Relaxed surfaces of K7Ti8Te16 (R-3m)

Miller indices refer to the conventional cell with roughly a = 8.1 Å, c = 49.2 Å. A slab's termination, or an adsorbate's site, needn't be the most stable one. Unless it was free, the lattice is the bulk crystal's, which may come from another functional.

A (10-14) slab (14 K, 32 Te and 16 Ti atoms, net moment 14 μB), relaxed in r2SCAN+rVV10 with the first 31 atoms held:
62
Lattice="8.1194 0 0 0 18.8676 0 0 0 25.1925" pbc="T T F"
Te 2.035 8.694 10.848
Te 6.085 8.694 10.848
Te 2.049 18.115 10.846
Te 6.07 18.115 10.846
Ti 4.06 1.193 11.038
Ti 0 1.221 11.079
K 0 5.94 11.078
K 4.06 5.94 11.078
Ti 0 10.659 11.077
Ti 4.06 10.686 11.118
K 0 15.374 11.078
Te 2.035 3.185 11.308
Te 6.085 3.185 11.308
Te 2.049 12.632 11.31
Te 6.07 12.632 11.31
Te 0 1.011 13.926
Te 4.06 1.043 13.882
Te 0 10.446 13.906
Te 4.06 10.403 13.924
K 2.03 7.687 14.129
K 6.09 7.687 14.129
Ti 2.072 12.397 14.105
Ti 6.047 12.397 14.105
K 2.03 17.121 14.129
K 6.09 17.121 14.129
Ti 1.987 2.977 14.153
Ti 6.132 2.977 14.153
Te 0 4.971 14.334
Te 4.06 14.362 14.332
Te 4.06 4.928 14.352
Te 0 14.331 14.376
Te 4.06 16.658 7.394
Te 0 7.032 7.524
Te 4.06 7.117 7.598
Te 0 16.55 7.587
K 2.047 4.221 7.677
K 6.073 4.221 7.677
K 2.115 13.721 7.905
K 6.005 13.721 7.905
Te 0 1.424 8.125
Te 4.06 1.445 8.139
Te 4.06 10.781 8.138
Te 0 10.892 8.136
Ti 1.943 8.876 8.227
Ti 6.176 8.876 8.227
Ti 2.039 18.349 8.238
Ti 6.08 18.349 8.238
Ti 4.06 14.13 16.946
Te 2.022 2.807 17.045
Te 6.097 2.807 17.045
Ti 0 4.736 16.951
Ti 4.06 4.736 16.953
Ti 0 14.124 16.984
Te 2.037 12.166 17.056
Te 6.083 12.166 17.056
K 0 9.398 17.51
Te 2.032 6.549 17.636
Te 6.087 6.549 17.636
K 4.06 9.395 17.592
Te 2.043 15.863 17.649
Te 6.077 15.863 17.649
K 4.06 18.839 17.661

A (10-17) slab (21 K, 48 Te and 24 Ti atoms, net moment 21 μB), relaxed in r2SCAN+rVV10 with the first 35 atoms held:
93
Lattice="8.1194 0 0 -4.0597 23.1793 0 0 0 30.461" pbc="T T F"
K 2.03 2.489 12.747
K 6.09 2.489 12.747
K 0 14.078 12.747
K 4.06 14.078 12.747
Te 2.035 11.481 13.694
Te 6.085 11.481 13.694
Te 0 23.041 13.72
Te 4.06 23.06 13.669
Ti 0 9.526 13.99
Ti 4.06 9.489 13.958
Ti -2.072 21.104 13.967
Ti 2.072 21.104 13.967
Te 2.049 7.561 14.285
Te 6.07 7.561 14.285
Te 4.06 19.133 14.318
Te 0 19.17 14.289
K 0 4.977 15.23
K -2.03 16.567 15.23
K 2.03 16.567 15.23
Te 0 14 16.143
Te 2.049 2.393 16.176
Te 6.07 2.393 16.176
Te 4.06 13.964 16.172
Ti 0 0.428 16.471
Ti 4.06 0.466 16.503
Ti -1.987 12.03 16.494
Ti 1.987 12.03 16.494
Te 4.06 10.092 16.741
Te 0 10.073 16.792
Te -2.025 21.652 16.767
Te 2.025 21.652 16.767
K 2.03 7.466 17.714
K 6.09 7.466 17.714
K 0 19.055 17.714
K 4.06 19.055 17.714
K 4.072 8.632 7.641
K -2.336 20.419 7.84
Te 2.007 6.341 8.734
Te 6.145 6.346 8.721
Te 3.989 17.848 8.748
Te -0.019 17.987 8.684
Te -0.048 14.159 9.139
Te 2.074 2.673 9.228
Te 6.096 2.695 9.215
Te 4.026 14.212 9.193
Ti -1.993 16.125 9.416
Ti 1.907 16.099 9.414
Ti 0.019 4.524 9.454
Ti 4.079 4.595 9.526
K 4.176 0.009 10.175
K -2.026 11.606 10.195
K 1.989 11.608 10.186
Te 4.063 9.02 11.113
Te 0 8.998 11.153
Te -2.029 20.611 11.181
Te 2.065 20.575 11.163
Ti 2.036 7.094 11.515
Ti 6.095 7.071 11.491
Ti 0.022 18.664 11.485
Ti 4.066 18.69 11.532
Te 0.008 5.145 12.008
Te -2.015 16.715 11.991
Te 2.02 16.702 11.989
Te 4.068 5.171 12.113
Te 4.072 4.801 18.332
Te 0.011 4.79 18.459
Te -2.035 16.428 18.474
Te 2.053 16.417 18.472
Ti 2.065 2.862 18.948
Ti 0.016 14.445 18.936
Ti 6.075 2.884 18.97
Ti 4.089 14.455 18.967
Te 0.004 0.937 19.331
Te 4.068 0.948 19.323
Te 2.038 12.515 19.28
Te -1.985 12.551 19.297
K 4.184 9.936 20.288
K -1.992 21.52 20.272
K 1.965 21.526 20.279
Ti 4.08 5.422 20.913
Ti 0.027 5.367 21.019
Ti -2.159 17.029 21.048
Ti 2.086 17.003 21.046
Te 2.06 7.285 21.23
Te 6.123 7.258 21.239
Te -0.027 18.886 21.266
Te 4.019 18.996 21.313
Te 2.118 3.614 21.729
Te 6.04 3.611 21.738
Te -0.064 15.281 21.713
Te 4.047 15.138 21.78
K 1.724 12.707 22.621
K 0.02 1.335 22.789

A (0001) slab (14 K, 32 Te and 16 Ti atoms, net moment 14 μB), relaxed in r2SCAN+rVV10:
62
Lattice="8.1194 0 0 0 14.0632 0 0 0 31.9334" pbc="T T F"
K 3.904 0.085 8.137
K 6.202 3.908 8.088
K 2.006 10.196 8.111
Te 0.084 2.324 10.144
Te 1.995 5.916 10.15
Te 6.153 12.875 10.157
Te 4.063 2.472 10.294
Te 8.044 9.261 10.311
Te 1.971 12.775 10.325
Te 4.131 9.339 10.386
Te 6.078 5.942 10.491
Ti 2.026 1.159 11.812
Ti 6.149 1.217 11.8
Ti 0.134 4.561 11.829
Ti 4.197 11.809 11.833
Ti 3.868 4.883 11.877
Ti 2.052 8.083 11.911
Ti 7.919 11.545 11.86
Ti 6.118 8.289 11.992
Te 4.106 0.026 13.425
Te 6.09 3.543 13.373
Te 2.011 10.578 13.356
Te 0.002 14.041 13.383
Te 2.051 3.469 13.511
Te 0.036 6.981 13.504
Te 4.046 7.039 13.584
Te 6.037 10.558 13.618
K 2.032 12.924 15.869
K 4.146 2.344 15.967
K 8.066 2.344 15.967
K 6.123 5.783 15.954
K 0.075 9.375 15.967
K 3.902 9.375 15.967
K 6.123 12.968 15.979
K 2.032 5.827 16.064
Te 6.037 8.193 18.316
Te 4.046 11.712 18.35
Te 2.051 1.219 18.422
Te 0.036 11.77 18.429
Te 4.106 4.662 18.508
Te 6.09 1.145 18.56
Te 0.002 4.71 18.551
Te 2.011 8.173 18.578
Ti 6.118 10.462 19.942
Ti 2.052 10.668 20.023
Ti 0.134 0.127 20.105
Ti 2.026 3.528 20.121
Ti 6.149 3.471 20.133
Ti 4.197 6.942 20.1
Ti 7.919 7.206 20.073
Ti 3.868 13.868 20.057
Te 6.078 12.809 21.443
Te 4.131 9.412 21.548
Te 4.063 2.216 21.64
Te 1.971 5.976 21.609
Te 8.044 9.49 21.622
Te 0.084 2.364 21.789
Te 6.153 5.876 21.777
Te 1.995 12.835 21.783
K 6.202 0.78 23.846
K 3.904 4.602 23.796
K 2.006 8.555 23.823

A (10-11) slab (14 K, 32 Te and 16 Ti atoms, net moment 14 μB), relaxed in r2SCAN+rVV10 with the first 27 atoms held:
62
Lattice="8.1194 0 0 -4.0597 16.5403 0 0 0 29.4813" pbc="T T F"
Te 0 2.141 12.089
Te 4.06 2.186 12.06
Te -2.035 10.417 12.063
Te 2.035 10.417 12.063
Ti 1.987 3.884 13.026
Ti 6.132 3.884 13.026
Ti 0 12.158 13
Ti 4.06 12.169 13.048
Te 4.06 5.624 13.93
Te 0 5.67 13.929
Te -2.049 13.906 13.945
Te 2.049 13.906 13.945
K 4.06 0 14.741
K -2.03 8.27 14.741
K 2.03 8.27 14.741
Te 2.01 2.634 15.536
Te 6.109 2.634 15.536
Te 0 10.917 15.552
Te 4.06 10.87 15.552
Ti 0 4.371 16.433
Ti 4.06 4.382 16.481
Ti -2.072 12.657 16.456
Ti 2.072 12.657 16.456
Te 2.025 6.123 17.419
Te 6.095 6.123 17.419
Te 0 14.354 17.421
Te 4.06 14.4 17.392
K 1.996 7.436 7.61
K 6.123 7.436 7.61
Te 2.023 2.277 8.291
Te 6.096 2.277 8.291
Te 4.06 10.007 8.312
Te 0 10.1 8.367
Ti 4.06 3.428 9.711
Ti -2.119 11.494 9.66
Ti 2.119 11.494 9.66
Ti 0 3.424 9.75
Te 0 13.288 10.269
Te 4.06 13.373 10.312
Te 2.026 5.297 10.383
Te 6.093 5.297 10.383
K -2.023 16.126 10.696
K 2.023 16.126 10.696
K 0 7.883 11.181
K 4.06 7.853 11.209
K 2.039 0.372 18.336
K 6.081 0.372 18.336
Te 4.06 2.991 19.018
K 0 8.585 19.042
K 4.06 8.601 18.963
Te 0 2.967 19.054
Te -2.032 11.374 19.105
Te 2.032 11.374 19.105
Ti 2.044 4.813 19.729
Ti 6.075 4.813 19.729
Ti 4.06 13.217 19.738
Ti 0 13.206 19.778
Te -2.043 14.559 21.08
Te 2.043 14.559 21.08
Te 0 5.875 21.228
Te 4.06 5.932 21.203
K 0 0.689 22.022

A (1 0 -1 10) slab (21 K, 48 Te and 24 Ti atoms, net moment 21 μB), relaxed in r2SCAN+rVV10 with the first 31 atoms held:
93
Lattice="8.1194 0 0 0 28.5913 0 0 0 26.9287" pbc="T T F"
Te 2.035 5.908 11.81
Te 6.085 5.908 11.81
Te 2.01 20.216 11.807
Te 6.109 20.216 11.807
Ti 0 4.034 12.442
Ti 4.06 3.991 12.417
K 2.03 11.183 12.44
K 6.09 11.183 12.44
Ti 4.06 18.332 12.438
K 2.03 25.478 12.44
K 6.09 25.478 12.44
Ti 0 18.374 12.463
Te 2.049 2.149 13.073
Te 6.07 2.149 13.073
Te 2.025 16.458 13.069
Te 6.095 16.458 13.069
Te 0 8.814 13.784
Te 4.06 8.783 13.819
Te 0 23.071 13.801
Te 4.06 23.061 13.854
Ti 1.987 21.196 14.434
Ti 6.132 21.196 14.434
Ti 1.987 6.934 14.472
Ti 6.132 6.934 14.472
K 0 14.065 14.453
K 4.06 14.065 14.453
K 0 28.361 14.453
Te 0 5.059 15.105
Te 4.06 5.069 15.052
Te 0 19.316 15.122
Te 4.06 19.347 15.088
K 2.017 3.279 7.183
K 6.103 3.279 7.183
K 2.015 17.534 7.233
K 6.104 17.534 7.233
Te 2.028 14.242 7.737
Te 6.091 14.242 7.737
Te 2.041 0.039 7.76
Te 6.078 0.039 7.76
Ti 0 12.601 8.787
Ti 4.06 12.599 8.784
Ti 0 26.992 8.801
Te 2.028 10.66 8.887
Te 6.092 10.66 8.887
Te 2.044 25.118 8.908
Te 6.075 25.118 8.908
Ti 4.06 27.024 8.879
Te 0 3.078 9.778
Te 4.06 3.11 9.751
Te 0 17.293 9.821
Te 4.06 17.306 9.796
K 0 8.188 10.25
K 4.06 22.535 10.242
K 4.06 8.209 10.277
Ti 2.059 1.193 10.419
Ti 6.061 1.193 10.419
Ti 2.033 15.381 10.389
Ti 6.087 15.381 10.389
Te 0 13.602 11.24
Te 4.06 13.602 11.241
Te 0 27.99 11.23
Te 4.06 28.005 11.346
Te 2.029 11.595 15.642
Te 6.09 11.595 15.642
Te 2.068 25.941 15.671
Te 6.051 25.941 15.671
Ti 4.06 9.739 16.457
Ti 0 9.779 16.488
Ti 0 24.134 16.474
Ti 4.06 24.124 16.512
K 2.09 2.628 16.558
K 6.03 2.628 16.558
K 2.052 17.015 16.625
K 6.068 17.015 16.625
Te 2.004 7.906 17.12
Te 6.115 7.906 17.12
Te 2.021 22.203 17.104
Te 6.098 22.203 17.104
Te 0 0.22 17.997
Te 4.06 14.52 17.995
Te 0 14.566 17.997
Ti 1.98 12.589 18.081
Ti 6.139 12.589 18.081
Ti 2.054 26.9 18.118
Ti 6.065 26.9 18.118
Te 4.06 0.219 18.162
Te 0 10.906 19.096
Te 4.06 10.989 19.074
Te 4.06 25.235 19.171
Te 0 25.29 19.152
K 4.06 21.96 19.677
K 0 22.054 19.712
K 4.06 7.715 19.797

A (11-20) slab (21 K, 48 Te and 24 Ti atoms, net moment 21 μB), relaxed in r2SCAN+rVV10 with the first 31 atoms held:
93
Lattice="14.0632 0 0 4.6877 16.3734 0 0 0 25.7517" pbc="T T F"
K 0 0 11.84
Te 2.344 2.544 11.84
Te 9.353 2.495 11.84
Ti 4.737 4.087 11.84
Ti 11.719 4.091 11.84
Te 7.032 5.728 11.84
Te 14.069 5.682 11.84
K 2.344 8.187 11.84
K 9.375 8.187 11.84
Te 11.719 10.646 11.84
Te 4.682 10.692 11.84
Ti 7.032 12.282 11.84
Ti 14.014 12.286 11.84
Te 16.407 13.83 11.84
Te 9.398 13.879 11.84
Ti 8.179 4.087 13.827
Ti 10.572 12.286 13.827
K 3.516 0 13.87
K 10.547 0 13.87
Te 5.871 2.495 13.85
Te 12.902 2.495 13.889
Ti 15.211 4.087 13.912
Te 3.513 5.682 13.865
Te 10.545 5.682 13.875
K 5.86 8.187 13.87
K 12.891 8.187 13.87
Te 8.206 10.692 13.875
Te 15.238 10.692 13.865
Ti 3.54 12.286 13.912
Te 5.848 13.879 13.889
Te 12.88 13.879 13.85
K 2.344 8.187 7.235
K 9.375 8.187 7.231
K 7.032 0 7.403
Te 2.707 2.926 7.531
Te 13.816 5.52 7.535
Te 4.935 10.853 7.535
Te 16.044 13.447 7.531
Te 9.645 2.761 7.581
Te 6.827 5.483 7.577
Te 11.924 10.891 7.577
Te 9.106 13.612 7.581
Ti 11.753 4.103 8.424
Ti 6.998 12.27 8.424
Ti 4.814 4.089 8.555
Ti 13.937 12.285 8.555
K 3.39 0.064 9.444
K 15.361 16.31 9.444
K 5.869 8.199 9.574
K 12.882 8.174 9.574
Ti 15.187 4.135 9.676
Ti 3.564 12.238 9.676
Ti 8.121 4.078 9.751
Ti 10.63 12.296 9.751
Te 13.021 2.374 9.907
Te 10.418 5.826 9.886
Te 3.422 5.851 9.923
Te 8.333 10.547 9.886
Te 15.329 10.522 9.923
Te 5.73 14 9.907
Te 6.012 2.236 10.027
Te 12.739 14.137 10.027
Te 2.48 2.408 15.79
Te 9.53 2.384 15.825
Te 6.953 5.885 15.813
Te 13.974 5.905 15.826
Te 4.777 10.468 15.826
Te 11.798 10.488 15.813
Te 9.221 13.989 15.825
Te 16.27 13.965 15.79
Ti 4.83 4.097 15.969
Ti 11.864 4.083 16.012
Ti 6.887 12.291 16.012
Ti 13.921 12.277 15.969
K 2.344 8.187 16.129
K 7.032 0 16.177
K 9.375 8.187 16.165
Ti 8.203 4.105 17.281
Ti 1.243 4.168 17.274
Ti 17.508 12.206 17.274
Ti 10.548 12.268 17.281
Te 6.112 2.763 18.163
Te 3.314 5.511 18.174
Te 10.289 5.452 18.191
Te 8.462 10.921 18.191
Te 15.437 10.862 18.174
Te 12.639 13.61 18.163
K 2.722 0.022 18.265
Te 13.288 2.833 18.257
Te 5.463 13.54 18.257
K 16.029 16.351 18.265
K 12.883 8.137 18.499
K 5.868 8.236 18.499
